Relaxed structures: amorphous SiO2/HfO2 with an oxide layer of 75% C and 25% Ge

Each slab has the added oxide between SiO2 below and HfO2 above. Learned potentials melted, quenched and relaxed it. DFT then relaxed only its middle, for up to 12 steps.

A slab (C6Ge2Hf24O112Si24), relaxed in r2SCAN:
168
Lattice="10.5 0 0 0 10.5 0 0 0 30" pbc="T T F"
O 3.967 4.629 5.118
O 3.258 1.998 5.354
O 1.226 3.705 5.41
O 4.621 7.228 5.451
Si 2.859 3.557 5.713
O 6.643 5.344 5.781
Si 5.016 5.669 5.865
O 6.356 9.007 6.116
O 9.648 1.973 6.182
O 9.304 4.615 6.161
O 8.404 7.239 6.219
O 3.869 9.921 6.17
O 8.76 9.915 6.343
Si 10.417 3.417 6.392
Si 4.815 8.59 6.385
Si 8.084 5.656 6.546
Si 3.644 0.997 6.6
Si 7.81 8.662 6.748
Si 8.967 0.831 7.13
O 5.014 1.647 7.189
O 2.965 3.715 7.325
O 4.716 5.544 7.443
O 2.458 1.23 7.742
O 7.546 1.38 7.689
O 0.539 3.223 7.911
O 4.599 8.04 7.915
O 2.336 6.853 8.098
O 8.011 5.58 8.175
Si 6.07 1.26 8.336
Si 2.073 2.758 8.277
Si 3.93 6.607 8.341
O 9.85 0.458 8.425
O 7.625 8.585 8.381
O 5.637 10.237 8.704
O 10.43 6.488 8.899
O 0.984 8.976 8.99
Si 1.246 7.385 9.18
Si 9.048 5.812 9.4
Si 6.559 9.14 9.471
Si 0.106 10.196 9.609
O 5.99 2.185 9.654
O 2.486 3.065 9.793
O 4.071 6.024 9.833
O 9.297 4.369 10.106
O 5.824 7.978 10.325
O 0.849 0.912 10.4
O 8.46 6.799 10.539
O 7.219 10.081 10.614
O 1.879 7.159 10.681
O 9.689 9.491 10.742
Si 5.965 2.549 11.227
Si 3.171 6.283 11.158
Si 2.893 3.32 11.341
O 4.489 3.125 11.557
O 7.244 3.499 11.563
Si 8.839 3.876 11.586
O 2.635 4.874 11.739
Si 0.553 1.528 11.889
Si 5.631 7.75 11.937
O 9.792 2.599 11.962
O 6.117 1.297 12.249
O 1.93 2.344 12.242
Si 8.467 6.732 12.163
O 4.19 7.04 12.183
Si 6.772 10.341 12.151
Si 9.544 9.56 12.357
O 8.948 5.213 12.551
O 6.891 6.924 12.566
O 5.683 9.231 12.611
O 0.182 0.188 12.792
O 9.401 7.957 12.761
O 8.17 10.221 12.953
O 0.963 5.072 14.186
C 6.49 3.63 14.718
O 5.362 3.884 14.652
O 7.62 3.356 14.781
C 1.765 5.117 15.014
O 1.54 7.98 15.624
O 6.69 10.385 15.652
C 7.833 0.015 15.807
O 2.581 5.113 15.841
O 8.973 0.166 15.966
O 2.768 2.101 16.036
O 10.454 6.655 16.508
C 0.805 7.745 16.543
O 10.196 3.023 16.594
C 3.472 2.627 16.77
O 7.066 6.155 16.9
C 9.18 2.828 17.09
O 4.223 3.146 17.507
O 8.115 2.654 17.561
Ge 6.22 7.489 17.649
O 0.656 8.449 17.649
Hf 8.91 6.593 17.717
O 4.692 8.234 17.667
O 7.794 8.403 17.789
O 8.93 5.042 18.987
O 2.61 9.857 19.429
O 2.458 2.105 19.547
O 6.056 2.151 19.549
O 5.994 4.603 19.505
O 6.261 7.247 19.478
O 2.548 7.356 19.547
O 9.539 7.433 19.505
O 9.579 10.008 19.493
O 9.951 2.578 19.619
O 2.431 4.481 19.555
O 6.111 9.805 19.577
Hf 0.877 8.741 19.672
Hf 4.261 8.69 19.694
Hf 7.71 3.508 19.783
Hf 4.3 3.417 19.855
Hf 7.889 8.868 19.901
Ge 1.078 3.298 20.083
Hf 2.604 0.712 21.031
Hf 6.077 0.77 21.016
Hf 9.653 0.901 20.989
O 0.595 4.832 21.031
Hf 2.469 6.033 20.986
Hf 6.013 6.004 21.05
Hf 9.471 6.063 21.023
O 4.244 4.915 21.237
O 0.843 10.188 21.228
O 4.333 10.162 21.242
O 7.804 4.89 21.298
O 7.892 10.289 21.344
O 7.909 2.253 21.388
O 0.77 7.406 21.42
O 4.388 7.439 21.396
O 4.308 2.202 21.464
O 7.842 7.482 21.482
O 0.954 2.214 21.552
O 2.59 1.058 23.142
O 6.087 1.06 23.14
O 9.585 1.058 23.137
O 2.59 6.309 23.14
O 6.083 6.309 23.142
O 9.588 6.308 23.138
O 2.591 3.586 23.333
O 6.084 3.586 23.334
O 9.589 3.583 23.333
O 2.59 8.835 23.334
O 6.086 8.837 23.332
O 9.588 8.835 23.333
Hf 0.84 2.47 23.62
Hf 4.337 2.468 23.625
Hf 7.837 2.47 23.622
Hf 0.838 7.721 23.619
Hf 4.338 7.718 23.623
Hf 7.837 7.721 23.622
Hf 2.59 5.055 24.724
Hf 6.087 5.054 24.726
Hf 9.589 5.055 24.721
Hf 2.59 10.304 24.725
Hf 6.089 10.306 24.724
Hf 9.589 10.308 24.722
O 0.834 1.101 25.094
O 4.342 1.099 25.1
O 7.84 1.1 25.097
O 0.841 3.907 25.148
O 7.837 3.905 25.148
O 0.835 6.349 25.091
O 4.338 6.348 25.098
O 7.84 6.346 25.092
O 0.841 9.159 25.146
O 7.837 9.157 25.148
O 4.336 3.905 25.155
O 4.339 9.156 25.151

A slab (C6Ge2Hf24O112Si24), relaxed in r2SCAN:
168
Lattice="10.5 0 0 0 10.5 0 0 0 30" pbc="T T F"
O 2.502 4.258 5.099
O 5.231 5.897 5.321
O 10.445 3.09 5.517
Si 3.899 4.96 5.748
O 7.493 2.953 5.943
O 7.966 6.501 5.978
Si 1.437 3.488 6.112
O 4.702 3.563 6.076
Si 9.06 3.06 6.458
Si 6.396 6.218 6.465
O 0.376 6.528 6.491
O 3.147 6.063 6.721
O 2.119 2.193 6.776
Si 6.14 3.351 6.825
Si 9.309 6.097 6.861
O 9.16 4.525 7.102
O 5.918 7.503 7.321
O 6.425 4.864 7.402
Si 1.668 5.991 7.411
O 9.197 1.808 7.491
O 1.319 4.409 7.472
O 5.834 2.175 7.895
O 3.481 0.656 8.141
O 5.696 10.062 8.059
Si 2.323 1.757 8.329
O 9.209 6.753 8.309
Si 6.169 8.598 8.48
Si 5.029 0.92 8.559
O 7.749 8.847 8.672
O 0.892 1.212 8.85
O 1.892 6.64 8.891
Si 9.854 1.72 8.974
Si 8.762 7.815 9.41
O 2.949 2.734 9.482
O 8.981 0.607 9.772
O 10.036 3.029 9.902
O 3.931 5.439 9.864
O 5.544 8.227 9.972
O 10.008 8.698 9.98
O 4.993 1.248 10.168
Si 2.44 5.978 10.219
O 6.632 4.803 10.299
O 1.459 4.769 10.57
O 7.948 7.041 10.61
Si 3.848 2.256 10.774
Si 9.725 10.09 10.794
Si 5.115 4.984 10.878
Si 0.091 4.064 11.018
O 9.367 5.087 11.064
Si 7.834 5.492 11.195
O 0.424 0.521 11.332
O 2.342 7.162 11.291
O 4.573 3.547 11.46
Si 5.484 7.906 11.584
O 2.896 1.447 11.812
O 5.215 6.312 11.831
O 7.881 2.358 11.862
O 8.883 9.576 12.064
O 4.228 8.639 12.278
Si 1.645 0.586 12.366
C 7.177 1.647 12.444
O 0.485 3.601 12.522
Si 2.714 8.159 12.491
O 6.676 8.424 12.564
O 1.925 9.541 12.621
O 7.307 5.082 12.693
O 6.461 0.929 13.011
Si 8.211 8.496 13.03
O 8.804 7.006 13.281
O 1.187 1.277 13.78
O 2.305 7.358 13.815
Si 0.981 3.996 14.046
O 9.459 1.079 14.07
C 10.476 1.697 14.211
Ge 7.777 5.819 14.21
O 0.459 5.513 14.399
O 2.506 3.831 14.464
O 8.519 9.085 14.584
O 0.055 2.854 14.86
Si 1.183 6.889 14.858
O 0.014 8.112 14.93
O 6.767 6.829 15.239
O 8.101 4.601 15.397
C 9.325 8.403 15.388
O 5.79 1.887 15.586
C 6.047 0.783 15.777
O 6.317 10.167 15.967
O 1.959 6.769 16.225
Hf 3.237 3.457 16.354
O 5 4.408 16.382
O 8.92 8.122 16.518
O 10.425 0.169 16.605
O 2.902 1.55 16.614
O 4.696 8.006 16.738
C 9.457 0.792 16.818
Hf 6.633 8.01 16.907
O 8.46 1.347 16.978
Hf 6.789 4.734 16.962
O 1.825 4.424 17.223
Ge 3.051 7.712 17.191
O 2.243 9.178 17.462
Hf 1.921 0.564 18.011
O 6.886 6.437 18.067
O 7.146 3.475 18.369
O 0.535 1.948 18.546
O 3.158 6.666 18.606
O 6.984 8.957 18.689
O 3.675 3.36 18.752
Hf 2.233 4.689 19.109
O 3.134 0.616 19.499
O 0.557 9.993 19.512
O 0.227 4.562 19.572
O 0.306 7.802 19.595
C 0.909 8.886 19.944
O 5.762 1.204 20.1
O 8.472 1.22 20.052
Hf 7.081 2.834 20.217
Hf 7.027 7.256 20.231
Hf 7.158 10.235 20.249
Hf 10.446 2.571 20.254
Hf 3.88 2.181 20.362
O 5.32 6.239 20.422
O 8.567 6.133 20.52
Hf 3.749 7.326 20.491
O 1.926 3.148 20.799
O 2.121 5.993 20.772
Hf 10.486 6.177 20.762
O 1.934 8.772 20.787
O 5.346 3.556 20.945
O 5.402 8.795 20.861
O 8.413 8.838 20.93
O 8.819 3.576 20.953
O 0.067 2.248 22.517
O 3.564 2.248 22.517
O 7.066 2.251 22.516
O 0.068 7.498 22.519
O 3.566 7.498 22.52
O 7.069 7.5 22.519
O 0.073 4.775 22.713
O 3.571 4.775 22.713
O 7.072 4.777 22.711
O 0.071 10.024 22.713
O 3.57 10.024 22.713
O 7.071 10.025 22.71
Hf 1.821 3.66 23.003
Hf 5.321 3.661 23
Hf 8.821 3.662 23.001
Hf 1.82 8.91 23.004
Hf 5.32 8.912 23.002
Hf 8.82 8.911 23.003
Hf 0.071 0.997 24.101
Hf 3.571 0.997 24.101
Hf 7.072 0.998 24.099
Hf 0.073 6.247 24.103
Hf 3.573 6.245 24.103
Hf 7.073 6.246 24.102
O 1.817 2.29 24.476
O 5.318 2.291 24.472
O 8.818 2.291 24.472
O 1.824 5.098 24.528
O 5.324 5.1 24.527
O 8.822 5.1 24.526
O 1.818 7.54 24.478
O 5.319 7.541 24.474
O 8.821 7.541 24.476
O 1.822 10.349 24.527
O 5.323 10.35 24.526
O 8.821 10.35 24.526

A slab (C6Ge2Hf24O112Si24), relaxed in r2SCAN:
168
Lattice="10.5 0 0 0 10.5 0 0 0 30" pbc="T T F"
O 4.016 4.548 5.289
O 1.372 5.433 5.408
O 9.2 5.596 5.361
O 5.059 8.904 5.37
O 6.581 5.103 5.495
O 3.246 7.139 5.468
O 7.426 7.683 5.534
O 7.062 10.428 5.607
O 5.934 2.507 5.653
O 2.529 9.743 5.747
O 8.515 2.015 5.756
O 0.161 3.307 5.929
Si 2.9 5.617 5.876
Si 7.759 6.128 5.943
Si 5.436 4.038 5.96
Si 3.629 8.592 6.04
Si 6.535 8.962 6.036
O 0.315 0.647 6.059
Si 0.003 4.905 6.082
Si 7.073 1.446 6.186
Si 9.963 1.967 6.459
Si 1.467 10.311 6.832
O 2.956 5.472 7.502
O 5.168 4.098 7.576
O 7.894 6.068 7.554
O 0.84 8.974 7.55
O 10.377 5.223 7.681
O 3.792 8.636 7.676
O 6.391 8.9 7.675
O 7.075 1.338 7.805
O 2.117 0.875 7.905
O 5.305 6.587 8.035
O 9.82 1.981 8.079
Si 4.356 5.309 8.3
O 4.625 1.343 8.384
Si 5.158 8.145 8.417
Si 9.157 5.873 8.534
O 9.176 9.99 8.63
Si 8.509 0.954 8.715
Si 10.316 8.832 8.835
O 9.667 7.371 8.955
Si 3.164 1.129 9.064
Si 5.985 1.697 9.508
O 6.668 3.211 9.54
O 8.645 5.045 9.792
O 4.288 5.031 9.862
O 7.451 0.898 9.986
O 2.846 2.424 10.006
O 2.784 7.541 9.961
O 3.009 10.306 9.97
O 5.207 8.287 10.051
O 0.647 9.137 10.216
Si 7.634 4.04 10.55
Si 2.223 9.015 10.509
O 5.089 1.627 10.929
Si 4.024 7.709 11.064
Si 4.944 5.018 11.34
Si 3.704 2.378 11.409
O 8.682 3.122 11.372
O 6.555 4.882 11.436
O 8.246 8.524 11.63
O 3.095 8.775 11.924
O 4.564 6.481 11.953
O 4.153 3.807 12.059
C 7.313 9.027 12.113
O 10.394 1.123 12.256
O 2.666 1.732 12.474
Si 9.489 2.484 12.605
O 6.378 9.503 12.613
Si 1.189 1.736 13.136
O 0.37 3.205 13.208
O 2.291 5.469 13.506
O 8.787 5.517 13.537
O 8.331 2.288 13.729
C 8.483 6.423 14.199
C 2.839 5.071 14.424
O 1.301 1.065 14.582
O 5.389 2.199 14.768
O 8.188 7.343 14.851
Ge 8.433 2.157 15.446
O 3.409 4.658 15.378
O 9.303 0.687 15.821
C 5.681 2.063 15.924
O 1.871 9.239 15.904
O 9.32 3.589 16.003
O 2.63 7.149 16.143
Hf 0.636 0.469 16.334
O 6.243 5.194 16.259
O 6.965 2.022 16.397
C 1.739 8.069 16.385
O 1.072 5.012 16.647
O 4.833 1.892 16.917
O 1.022 2.391 16.96
Si 0.098 3.757 16.961
O 0.73 7.811 17.117
Ge 2.711 5.502 17.201
C 5.845 5.739 17.24
O 4.558 6.156 17.435
O 6.556 6.092 18.321
O 10.476 0.546 18.413
O 2.998 4.037 18.406
O 10.151 3.726 18.554
O 2.5 6.437 18.733
Hf 4.472 2.46 18.815
O 6.097 3.517 18.806
O 9.623 6.293 18.826
O 2.78 8.92 18.844
O 2.696 1.293 18.894
O 6.179 8.683 18.86
O 9.533 8.743 18.913
Hf 4.372 7.693 19.119
Hf 0.961 2.143 19.165
Hf 0.743 7.546 19.188
Hf 7.966 7.498 19.187
O 4.784 0.819 20.037
O 7.961 0.705 20.093
Hf 6.298 4.72 20.302
Hf 9.648 4.861 20.295
O 4.524 6.105 20.332
Hf 9.691 10.239 20.253
Hf 2.75 10.271 20.319
Hf 2.722 4.988 20.356
Hf 6.359 10.136 20.365
O 0.926 6.057 20.603
O 7.852 6.088 20.559
O 0.918 0.856 20.726
O 1.066 3.55 20.718
O 4.324 3.553 20.738
O 0.984 8.84 20.745
O 8.035 3.627 20.799
O 7.944 8.735 20.838
O 4.421 8.852 20.815
O 2.72 4.713 22.431
O 6.222 4.715 22.43
O 9.721 4.713 22.43
O 2.719 9.966 22.443
O 6.222 9.964 22.441
O 9.719 9.965 22.445
O 2.721 2.185 22.63
O 6.218 2.186 22.631
O 9.719 2.186 22.632
O 2.72 7.439 22.635
O 6.219 7.438 22.634
O 9.72 7.438 22.636
Hf 0.97 3.3 22.912
Hf 4.47 3.299 22.914
Hf 7.968 3.3 22.913
Hf 0.97 8.553 22.927
Hf 4.471 8.551 22.925
Hf 7.97 8.552 22.926
Hf 2.72 0.716 24.025
Hf 6.219 0.714 24.024
Hf 9.718 0.718 24.026
Hf 2.72 5.961 24.017
Hf 6.219 5.961 24.017
Hf 9.719 5.96 24.017
O 0.97 1.861 24.442
O 4.468 1.859 24.445
O 7.968 1.861 24.443
O 0.969 4.665 24.387
O 4.471 4.665 24.387
O 7.972 4.666 24.387
O 0.97 7.105 24.446
O 4.468 7.105 24.447
O 7.968 7.106 24.446
O 0.971 9.919 24.402
O 4.474 9.917 24.399
O 7.968 9.919 24.401

A slab (C6Ge2Hf24O112Si24), relaxed in r2SCAN:
168
Lattice="10.5 0 0 0 10.5 0 0 0 30" pbc="T T F"
O 6.726 3.791 5.115
O 4.233 2.712 5.185
O 1.91 1.123 5.575
O 9.252 4.657 5.611
Si 5.255 3.833 5.8
O 4.84 5.424 5.779
O 0.233 6.815 5.928
O 0.331 9.541 5.95
Si 3.357 1.663 6.101
Si 7.985 3.82 6.143
O 4.16 0.255 6.329
O 8.543 8.26 6.404
O 8.288 2.269 6.462
Si 10.364 5.351 6.567
Si 10.164 8.204 6.563
Si 1.011 0.326 6.676
O 1.026 4.237 6.71
O 6.202 9.382 6.803
O 4.175 7.852 6.935
Si 4.406 6.244 7.145
Si 4.647 9.438 7.182
O 10.489 1.35 7.381
O 2.946 2.609 7.382
O 5.408 3.419 7.397
O 7.623 4.59 7.533
O 3.037 5.492 7.535
Si 7.622 9.087 7.457
Si 8.918 1.454 7.7
Si 2.288 4.052 7.711
O 8.337 10.475 7.793
O 1.908 10.267 7.9
O 9.9 5.67 8.099
O 10.433 8.205 8.177
Si 6.268 4.406 8.386
O 5.475 5.844 8.353
O 4.267 9.809 8.723
O 7.386 8.302 8.842
O 8.599 2.178 9.097
Si 10.288 6.881 9.105
O 1.804 4.012 9.26
Si 2.807 10.323 9.276
O 6.73 3.812 9.812
O 1.192 6.569 9.818
O 2.746 1.346 9.885
O 9.17 7.081 10.254
Si 7.781 7.91 10.33
Si 7.746 2.658 10.366
Si 1.685 5.156 10.406
O 4.578 3.03 10.616
O 2.498 9.413 10.608
O 3.175 5.434 10.985
O 6.606 6.995 10.971
O 7.088 1.349 11.1
O 7.997 9.29 11.125
Si 3.445 1.994 11.213
O 8.743 3.398 11.375
O 0.599 4.668 11.492
Si 4.094 4.268 11.614
Si 7.422 0.022 12.006
O 3.674 0.711 12.152
Si 10.065 3.697 12.234
Si 2.803 9.821 12.18
O 3.009 3.202 12.299
O 5.321 5.02 12.341
Si 6.359 6.267 12.395
O 0.272 2.3 12.621
O 7.892 5.718 12.713
O 6.133 9.974 12.804
O 8.628 0.355 13.034
O 3.774 8.811 13.002
O 1.402 10.053 12.95
O 5.908 7.371 13.463
Hf 10.422 0.683 13.617
O 9.5 4.456 13.599
Si 5.282 8.862 13.639
C 8.254 4.95 13.759
O 5.735 2.408 13.922
O 1.849 5.373 14.305
C 4.816 2.382 14.637
O 7.576 4.775 14.717
C 1.145 5.739 15.14
O 5.404 9.224 15.202
O 10.146 1.702 15.291
O 9.974 9.375 15.338
O 3.899 2.36 15.353
C 9.212 8.533 15.697
C 0.605 2.213 16.03
O 0.415 6.126 15.976
O 8.448 7.713 15.991
O 0.6 3.482 16.207
O 1.476 1.449 16.5
O 4.164 7.276 16.637
Ge 4.68 9.037 16.796
O 3.333 10.09 16.752
O 3.706 5.169 17.08
O 8.337 4.116 17.309
C 4.098 6.291 17.471
Hf 10.271 4.357 17.86
Hf 2.415 0.59 18.223
O 5.71 9.2 18.154
O 5.535 3.465 18.579
Ge 7.181 4.207 18.572
O 1.529 5.034 18.614
O 8.787 9.53 18.584
O 9.831 6.213 18.731
O 4.365 6.41 18.748
O 10.333 2.532 18.769
O 2.808 2.489 18.883
O 0.792 10.21 18.879
Hf 3.429 4.302 19.127
O 7.115 5.893 19.136
Hf 8.902 0.91 19.272
Hf 8.585 7.734 19.34
O 3.386 9.871 19.505
O 6.93 0.707 19.808
O 7.816 3.091 19.838
Hf 5.394 9.69 20.147
Hf 0.755 6.066 20.398
O 6.918 8.09 20.385
Hf 5.963 2.471 20.475
Hf 5.669 6.463 20.5
O 1.921 7.638 20.48
Hf 1.02 2.762 20.559
Hf 1.542 9.586 20.635
O 2.255 4.408 20.807
O 4.899 4.454 20.793
O 9.724 0.932 20.949
O 4.736 0.984 20.947
O 1.92 1.054 20.924
O 10.112 4.38 20.929
O 9.796 7.79 20.868
O 4.522 7.972 20.971
O 0.57 2.679 22.563
O 5.819 2.682 22.562
O 0.567 6.169 22.564
O 5.819 6.172 22.564
O 0.566 9.67 22.56
O 5.815 9.675 22.559
O 3.292 2.672 22.763
O 8.54 2.673 22.757
O 3.29 6.17 22.764
O 8.54 6.172 22.76
O 3.287 9.668 22.757
O 8.539 9.674 22.751
Hf 4.401 0.92 23.044
Hf 9.653 0.923 23.043
Hf 9.656 4.423 23.047
Hf 4.401 7.92 23.047
Hf 9.652 7.922 23.043
Hf 4.406 4.422 23.051
Hf 7.068 2.671 24.147
Hf 7.067 6.172 24.149
Hf 1.815 9.666 24.148
Hf 7.067 9.672 24.143
Hf 1.817 2.669 24.15
Hf 1.816 6.167 24.152
O 0.519 0.923 24.517
O 5.77 0.926 24.516
O 0.523 4.422 24.525
O 5.773 4.425 24.526
O 0.519 7.919 24.519
O 5.771 7.926 24.518
O 2.96 0.914 24.57
O 8.212 0.92 24.568
O 2.965 4.418 24.576
O 8.215 4.42 24.57
O 2.961 7.919 24.574
O 8.212 7.925 24.569

A slab (C6Ge2Hf24O112Si24), relaxed in r2SCAN:
168
Lattice="10.5 0 0 0 10.5 0 0 0 31" pbc="T T F"
O 2.177 1.953 5.433
O 4.917 3.121 5.695
O 10.025 1.533 5.851
O 7.594 2.522 5.947
O 1.139 9.95 5.953
O 7.888 10.375 6.08
Si 1.027 1.058 6.211
Si 3.613 2.255 6.206
O 4.228 0.771 6.38
Si 8.544 1.323 6.496
Si 6.32 3.353 6.532
O 6.665 4.953 6.539
O 7.317 7.693 6.477
O 0.892 7.412 6.691
O 9.104 5.886 6.812
O 3.289 8.769 6.831
O 0.946 4.78 7.034
Si 1.653 8.799 7
Si 7.544 6.204 7.119
Si 7.343 9.203 7.08
Si 0.102 6.146 7.341
Si 4.272 9.977 7.349
O 3.107 3.1 7.506
O 5.803 9.532 7.472
O 1.308 1.248 7.817
O 6.145 2.661 8.01
Si 2.081 4.221 8.041
O 8.712 1.345 8.14
O 3.034 5.487 8.397
O 8.376 9.32 8.36
O 1.35 9.315 8.542
O 3.615 0.023 8.734
O 7.179 6.339 8.698
Si 2.012 0.276 8.928
O 10.498 6.438 8.921
Si 8.544 0.18 9.264
O 1.215 4.031 9.427
Si 5.65 2.804 9.568
O 4.744 6.7 9.605
Si 3.787 5.456 9.8
O 4.55 3.996 9.927
Si 6.233 7.166 9.896
O 5.18 1.31 10.018
Si 0.963 5.534 10.078
O 5.978 8.803 10.092
O 7.384 0.313 10.345
O 9.797 0.419 10.303
O 1.997 0.785 10.41
O 6.983 3.189 10.397
Si 5.857 10.391 10.6
O 2.484 5.871 10.708
O 0.15 5.5 11.45
O 6.477 6.528 11.374
Si 9.793 1.03 11.836
Si 2.075 1.122 11.97
Si 7.318 3.011 11.968
O 8.785 7.046 12.118
O 5.332 10.452 12.136
O 0.653 1.875 12.189
O 8.566 2.002 12.174
O 3.435 1.87 12.356
O 7.773 4.48 12.465
Si 7.528 6.086 12.499
Si 10.274 6.603 12.555
O 0.722 7.916 12.569
O 6 2.446 12.736
O 2.013 10.22 12.822
O 9.877 10.229 12.847
Si 4.852 1.308 12.971
Si 0.706 9.378 13.239
O 10.194 5.937 14.025
O 7.326 6.347 14.108
O 4.533 0.91 14.5
O 7.521 1.183 14.596
O 0.672 9.134 14.872
Ge 8.772 5.941 15.041
O 4.565 4.024 15.127
C 8.11 1.385 15.555
O 8.632 4.346 15.729
C 1.176 9.482 16.038
O 2.413 9.771 16.135
C 4.635 3.779 16.293
O 8.986 7.06 16.313
Hf 3.989 0.653 16.369
O 2.231 1.913 16.436
O 0.336 3.05 16.433
O 7.972 9.703 16.377
O 8.727 1.684 16.517
O 5.741 9.987 16.631
O 5.016 2.511 16.747
C 1.162 2.242 17.022
O 1.519 6.66 17.046
O 0.376 9.49 17.009
C 6.861 9.483 16.988
Ge 9.16 3.595 17.206
O 4.388 4.581 17.299
Hf 9.13 8.357 17.717
O 7.494 3.618 18.002
O 6.991 8.687 17.999
O 0.854 1.798 18.202
C 1.479 6.976 18.206
O 4.207 0.86 18.477
O 7.303 0.91 18.691
Hf 5.873 2.197 18.698
O 9.876 4.185 18.697
O 0.486 7.537 18.852
O 8.541 6.806 19.019
O 2.551 6.791 19.054
Hf 3.938 5.122 19.22
Hf 7.237 5.272 19.259
O 5.664 6.522 19.304
O 2.386 3.997 19.495
O 9.205 9.476 19.606
O 5.592 3.967 19.705
Hf 0.674 3.13 19.829
O 2.076 9.515 19.836
O 5.505 9.428 20.076
Hf 3.781 0.007 20.313
Hf 7.303 10.275 20.299
Hf 0.391 10.426 20.44
O 9.65 1.674 20.46
O 5.655 1.417 20.618
O 1.995 1.508 20.592
Hf 9.235 7.318 20.907
Hf 1.983 7.53 20.967
Hf 5.478 7.594 21.027
O 7.744 5.574 21.129
O 0.429 5.935 21.174
O 3.914 5.896 21.162
O 7.445 8.306 21.233
O 3.717 8.514 21.405
O 0.298 8.594 21.45
O 0.489 3.282 21.953
O 7.461 3.14 22.124
O 3.956 3.217 22.117
O 7.613 0.575 22.217
O 3.86 0.685 22.298
O 0.412 0.659 22.356
Hf 5.689 2.25 22.508
Hf 9.194 2.182 22.483
Hf 2.258 2.22 22.553
O 9.203 6.648 22.912
O 2.189 6.652 22.913
O 5.691 6.651 22.907
Hf 0.461 5.114 23.111
Hf 3.961 5.118 23.11
Hf 7.465 5.115 23.109
O 2.21 4.129 23.608
O 5.711 4.131 23.607
O 9.209 4.125 23.617
O 2.194 9.222 23.589
O 5.699 9.224 23.578
O 9.194 9.218 23.592
Hf 0.44 10.321 24.137
Hf 3.941 10.323 24.127
Hf 7.442 10.323 24.138
O 2.199 1.159 24.292
O 5.698 1.159 24.294
O 9.2 1.155 24.31
Hf 2.196 7.554 24.718
Hf 5.697 7.559 24.713
Hf 9.2 7.551 24.72
O 7.45 6.306 24.848
O 0.451 6.3 24.857
O 3.95 6.304 24.851
O 0.446 8.741 25.438
O 3.952 8.745 25.43
O 7.44 8.744 25.438
